Relaxed structures from a DFT study of SiH3(NMe2) adsorbed on fluorinated bixbyite Y2O3(111), with 3.1 bridging F per nm²

They can include metastable forms and reference structures, such as a clean host or a free molecule. Learned potentials proposed many of the starting structures, and made any amorphous part.

A slab (C2F12H9NO66SiY48), relaxed in r2SCAN+rVV10 with the first 43 atoms held:
139
Lattice="14.9658 0 0 -7.4829 12.9608 0 0 0 30" pbc="T T F"
F 4.047 0.017 5.001
F 12.923 3.493 5
F 5.474 9.456 5.006
F 0.049 6.609 5.212
F -1.782 9.61 5.212
F 1.732 9.696 5.212
O 3.622 6.319 5.573
O -3.82 6.661 5.574
O 0.197 12.935 5.573
O 10.936 0.109 5.799
O 9.258 3.16 5.781
O 2.113 3.43 5.799
O 5.593 3.358 5.781
O 7.597 6.435 5.781
O 9.4 9.412 5.8
Y -1.974 5.538 6.064
Y 3.67 8.479 6.064
Y -1.698 11.896 6.064
Y 3.773 2.04 6.223
Y 7.346 2.067 6.154
Y 11.31 2.242 6.223
Y 9.499 5.325 6.154
Y 5.602 5.561 6.154
Y 7.366 8.671 6.223
Y 0 8.637 6.348
Y 1.764 5.469 6.401
Y -3.626 8.694 6.401
Y 1.86 11.75 6.401
Y 0.272 2.369 6.498
Y -5.563 11.536 6.499
Y 5.291 12.004 6.497
O 1.866 0.789 6.745
O 13.347 1.215 6.743
O 7.237 10.947 6.746
O 5.519 0.789 7.097
O 11.52 4.381 7.097
O -0.263 4.499 7.071
O 5.409 7.783 7.095
O 3.713 10.479 7.072
O -3.451 10.934 7.072
O -1.658 7.551 7.281
O 1.77 7.746 7.28
O -0.112 10.617 7.281
O 7.577 2.316 8.299
O 5.689 5.227 8.299
O 9.159 5.395 8.294
O 11.04 1.95 8.452
O 3.649 2.416 8.465
O 7.753 8.579 8.451
O 2.034 5.155 8.62
O -4.04 8.621 8.617
O 2.002 12.151 8.613
O 0.254 2.143 8.72
O -5.743 11.662 8.723
O 5.499 12.104 8.715
Y 2.119 0.927 9.091
Y 13.096 1.368 9.083
Y 7.23 10.651 9.09
Y 5.633 1.323 9.201
Y 10.99 4.214 9.183
Y 5.816 7.404 9.184
Y 0.004 4.327 9.297
Y 7.477 4.313 9.348
Y -3.729 10.784 9.318
Y 3.731 10.798 9.294
Y 9.151 1.232 9.441
Y 9.322 7.304 9.437
Y 3.965 4.419 9.463
Y 1.868 7.291 9.518
Y -2.117 7.697 9.505
Y 0.23 10.952 9.516
O -0.243 6.493 9.894
O 1.97 9.518 9.897
O -1.734 9.906 9.884
O 4.018 0.001 10.026
O 12.941 3.485 9.986
O 5.476 9.453 9.98
O 7.229 0.073 10.176
O 11.305 6.214 10.161
O 3.921 6.683 10.178
O 5.781 3.218 10.375
O 9.281 3.404 10.368
O 7.371 6.324 10.367
O 13.182 0.888 11.307
O 1.648 1.082 11.336
O 7.596 10.975 11.309
O 9.613 0.869 11.533
O 0.275 4.142 11.52
O 9.423 7.855 11.508
O 3.786 11.126 11.498
O 3.439 4.248 11.557
O -3.99 10.642 11.578
O 1.617 7.459 11.848
O 0.204 10.693 11.846
O -1.867 7.837 11.858
Y -0.239 6.259 12.123
Y 2.182 9.649 12.134
Y -1.754 3.172 12.194
Y 5.618 9.847 12.184
Y -1.908 9.982 12.167
Y -3.991 12.892 12.225
Y 7.452 12.951 12.235
Y 7.754 0.003 12.414
Y 3.638 6.407 12.403
Y -3.79 6.587 12.395
Y 11.364 0.156 12.533
Y 9.393 3.092 12.52
Y 5.459 3.299 12.525
Y 7.611 6.569 12.515
Y 1.954 3.097 12.562
Y 9.166 9.693 12.562
O -2.099 5.21 12.799
O 4.011 8.548 12.805
O -1.888 12.378 12.829
O 7.401 2.22 12.857
O 9.377 5.285 12.878
O 5.69 5.474 12.879
O 3.79 1.945 13.062
O 11.38 2.314 13.065
O 7.269 8.668 13.05
F -0.065 2.027 13.382
F 5.752 11.894 13.39
F -5.818 11.979 13.379
F 2.149 11.966 13.513
F 1.925 5.193 13.575
F -4.147 8.511 13.627
H -3.427 11.686 14.361
H 0.6 10.561 14.508
Si -1.883 12.061 14.501
H -0.341 12.465 14.535
H 0.063 8.87 14.793
N -1.486 10.31 14.755
C -0.101 9.928 15.051
H -2.296 8.502 15.511
H -3.402 9.874 15.522
H 5.33 0.017 15.659
C -2.368 9.581 15.679
H 0.13 10.031 16.119
H -2.089 9.783 16.721

A slab (C2F12H9NO66SiY48), relaxed in r2SCAN+rVV10 with the first 43 atoms held:
139
Lattice="14.9658 0 0 -7.4829 12.9608 0 0 0 30" pbc="T T F"
F 4.047 0.017 5.001
F 12.923 3.493 5
F 5.474 9.456 5.006
F 0.049 6.609 5.212
F -1.782 9.61 5.212
F 1.732 9.696 5.212
O 3.622 6.319 5.573
O -3.82 6.661 5.574
O 0.197 12.935 5.573
O 10.936 0.109 5.799
O 9.258 3.16 5.781
O 2.113 3.43 5.799
O 5.593 3.358 5.781
O 7.597 6.435 5.781
O 9.4 9.412 5.8
Y -1.974 5.538 6.064
Y 3.67 8.479 6.064
Y -1.698 11.896 6.064
Y 3.773 2.04 6.223
Y 7.346 2.067 6.154
Y 11.31 2.242 6.223
Y 9.499 5.325 6.154
Y 5.602 5.561 6.154
Y 7.366 8.671 6.223
Y 0 8.637 6.348
Y 1.764 5.469 6.401
Y -3.626 8.694 6.401
Y 1.86 11.75 6.401
Y 0.272 2.369 6.498
Y -5.563 11.536 6.499
Y 5.291 12.004 6.497
O 1.866 0.789 6.745
O 13.347 1.215 6.743
O 7.237 10.947 6.746
O 5.519 0.789 7.097
O 11.52 4.381 7.097
O -0.263 4.499 7.071
O 5.409 7.783 7.095
O 3.713 10.479 7.072
O -3.451 10.934 7.072
O -1.658 7.551 7.281
O 1.77 7.746 7.28
O -0.112 10.617 7.281
O 7.57 2.327 8.305
O 5.684 5.23 8.317
O 9.159 5.407 8.305
O 11.033 1.942 8.455
O 3.65 2.442 8.476
O 7.762 8.575 8.464
O 2.044 5.151 8.625
O -4.036 8.614 8.614
O 1.998 12.151 8.613
O 0.246 2.136 8.71
O -5.748 11.669 8.715
O 5.503 12.099 8.714
Y 2.116 0.936 9.089
Y 13.094 1.36 9.088
Y 7.236 10.654 9.094
Y 5.627 1.362 9.193
Y 10.984 4.206 9.186
Y 5.822 7.403 9.201
Y -0.002 4.321 9.282
Y -3.733 10.792 9.287
Y 3.737 10.799 9.292
Y 7.473 4.32 9.371
Y 9.14 1.224 9.455
Y 3.968 4.441 9.52
Y 1.868 7.299 9.501
Y 9.341 7.305 9.457
Y -2.093 7.691 9.508
Y 0.23 10.944 9.504
O -0.223 6.478 9.878
O 1.976 9.53 9.88
O -1.747 9.913 9.881
O 4.031 0.016 9.98
O 12.926 3.471 9.985
O 5.486 9.457 9.993
O 7.2 0.066 10.166
O 11.33 6.212 10.16
O 3.911 6.694 10.189
O 5.777 3.244 10.429
O 9.274 3.383 10.369
O 7.389 6.33 10.406
O 13.191 0.869 11.323
O 1.644 1.102 11.323
O 7.622 10.987 11.321
O 0.269 4.074 11.467
O -4.035 10.665 11.498
O 3.787 11.134 11.5
O 9.557 0.835 11.551
O 9.496 7.86 11.562
O 3.456 4.302 11.661
O 1.597 7.508 11.829
O -1.81 7.813 11.832
O 0.195 10.655 11.824
Y -0.205 6.212 12.127
Y 2.176 9.691 12.123
Y -1.958 10.019 12.121
Y -1.76 3.143 12.184
Y 5.628 9.84 12.201
Y -3.867 12.886 12.176
Y 7.481 12.954 12.249
Y 3.483 6.472 12.443
Y -3.687 6.593 12.386
Y 0.098 12.902 12.384
Y 11.319 0.138 12.541
Y 9.374 3.045 12.514
Y 1.927 3.08 12.545
Y 7.798 6.623 12.543
Y 9.201 9.749 12.548
Y 5.429 3.263 12.626
O -2.055 5.184 12.808
O 9.501 5.253 12.817
O 3.993 8.579 12.821
O -1.94 12.163 12.813
O 7.354 2.173 12.869
O 5.716 5.671 12.92
O 3.788 1.938 13.044
O 7.324 8.705 13.05
O 11.363 2.291 13.056
F -0.056 2.021 13.404
F 5.757 11.887 13.393
F -5.69 11.994 13.396
F 1.59 5.255 13.47
F -3.871 8.752 13.535
F 2.031 11.948 13.526
H 4.042 5.712 14.495
Si 5.646 5.712 14.625
H 7.239 5.808 14.651
N 5.616 4.011 15.18
H 7.714 3.838 15.329
H 3.528 3.97 15.492
H 5.546 6.862 15.586
H 6.812 2.368 15.744
H 4.364 2.438 15.823
C 6.817 3.459 15.818
C 4.434 3.526 15.905
H 6.865 3.735 16.88
H 4.484 3.792 16.97

A slab (C2F12H9NO66SiY48), relaxed in r2SCAN+rVV10 with the first 43 atoms held:
139
Lattice="14.9658 0 0 -7.4829 12.9608 0 0 0 30" pbc="T T F"
F 4.047 0.017 5.001
F 12.923 3.493 5
F 5.474 9.456 5.006
F 0.049 6.609 5.212
F -1.782 9.61 5.212
F 1.732 9.696 5.212
O 3.622 6.319 5.573
O -3.82 6.661 5.574
O 0.197 12.935 5.573
O 10.936 0.109 5.799
O 9.258 3.16 5.781
O 2.113 3.43 5.799
O 5.593 3.358 5.781
O 7.597 6.435 5.781
O 9.4 9.412 5.8
Y -1.974 5.538 6.064
Y 3.67 8.479 6.064
Y -1.698 11.896 6.064
Y 3.773 2.04 6.223
Y 7.346 2.067 6.154
Y 11.31 2.242 6.223
Y 9.499 5.325 6.154
Y 5.602 5.561 6.154
Y 7.366 8.671 6.223
Y 0 8.637 6.348
Y 1.764 5.469 6.401
Y -3.626 8.694 6.401
Y 1.86 11.75 6.401
Y 0.272 2.369 6.498
Y -5.563 11.536 6.499
Y 5.291 12.004 6.497
O 1.866 0.789 6.745
O 13.347 1.215 6.743
O 7.237 10.947 6.746
O 5.519 0.789 7.097
O 11.52 4.381 7.097
O -0.263 4.499 7.071
O 5.409 7.783 7.095
O 3.713 10.479 7.072
O -3.451 10.934 7.072
O -1.658 7.551 7.281
O 1.77 7.746 7.28
O -0.112 10.617 7.281
O 7.587 2.325 8.309
O 5.716 5.234 8.308
O 9.172 5.413 8.318
O 11.03 1.944 8.463
O 3.655 2.432 8.461
O 7.771 8.579 8.47
O 2.047 5.152 8.612
O -4.04 8.606 8.623
O 1.989 12.148 8.613
O 0.252 2.138 8.711
O -5.749 11.674 8.71
O 5.494 12.1 8.709
Y 2.121 0.934 9.091
Y 13.097 1.358 9.082
Y 7.237 10.659 9.089
Y 5.636 1.345 9.189
Y 10.987 4.212 9.202
Y 5.84 7.411 9.186
Y 0.01 4.319 9.284
Y -3.74 10.792 9.29
Y 3.724 10.797 9.28
Y 7.493 4.327 9.381
Y 9.141 1.217 9.461
Y 3.979 4.431 9.465
Y 1.878 7.287 9.504
Y 9.344 7.302 9.51
Y -2.111 7.678 9.513
Y 0.219 10.927 9.51
O -0.224 6.48 9.88
O 1.969 9.515 9.877
O -1.761 9.899 9.889
O 4.034 0.02 9.986
O 12.943 3.472 9.971
O 5.476 9.467 9.97
O 7.199 0.045 10.171
O 11.311 6.212 10.217
O 3.936 6.692 10.168
O 5.788 3.233 10.387
O 9.283 3.388 10.413
O 7.394 6.351 10.413
O 13.202 0.857 11.307
O 1.655 1.102 11.326
O 7.621 10.998 11.312
O 0.284 4.104 11.488
O -4.078 10.681 11.485
O 3.755 11.131 11.487
O 9.545 0.809 11.566
O 3.441 4.271 11.563
O 9.485 7.832 11.628
O 1.636 7.463 11.823
O 0.186 10.621 11.837
O -1.813 7.804 11.855
Y -0.187 6.22 12.112
Y 2.167 9.644 12.116
Y -1.999 10.022 12.134
Y 0.01 -0.001 12.248
Y -1.746 3.143 12.164
Y 5.597 9.89 12.162
Y -3.87 12.909 12.189
Y 3.637 6.428 12.391
Y 0.077 12.858 12.397
Y 11.334 0.115 12.541
Y 1.959 3.086 12.543
Y 5.456 3.33 12.537
Y -3.647 6.684 12.491
Y 9.349 2.889 12.552
Y 7.559 6.681 12.584
Y 9.185 9.734 12.561
O -2.061 5.188 12.752
O 4.014 8.566 12.798
O -1.958 12.141 12.82
O 7.317 2.118 12.872
O 9.297 5.154 12.899
O 5.677 5.519 12.89
O 11.395 2.257 13.037
O 7.241 8.758 13.009
O 3.807 1.974 13.054
F -0.053 2.031 13.393
F 5.747 11.903 13.392
F -5.695 11.998 13.407
F 1.832 5.226 13.527
F -3.739 8.898 13.494
F 2.034 11.945 13.54
H 9.093 6.957 14.294
Si 9.369 5.342 14.58
H 9.595 3.8 14.784
H 11.789 3.898 14.988
N 10.967 5.835 15.152
H 8.065 5.319 15.344
H -2.045 5.15 15.522
C 11.891 4.79 15.604
H 10.394 7.784 15.709
H -2.847 7.44 15.893
C -3.853 7.02 15.998
H 11.7 4.52 16.651
H 10.966 6.773 17.057
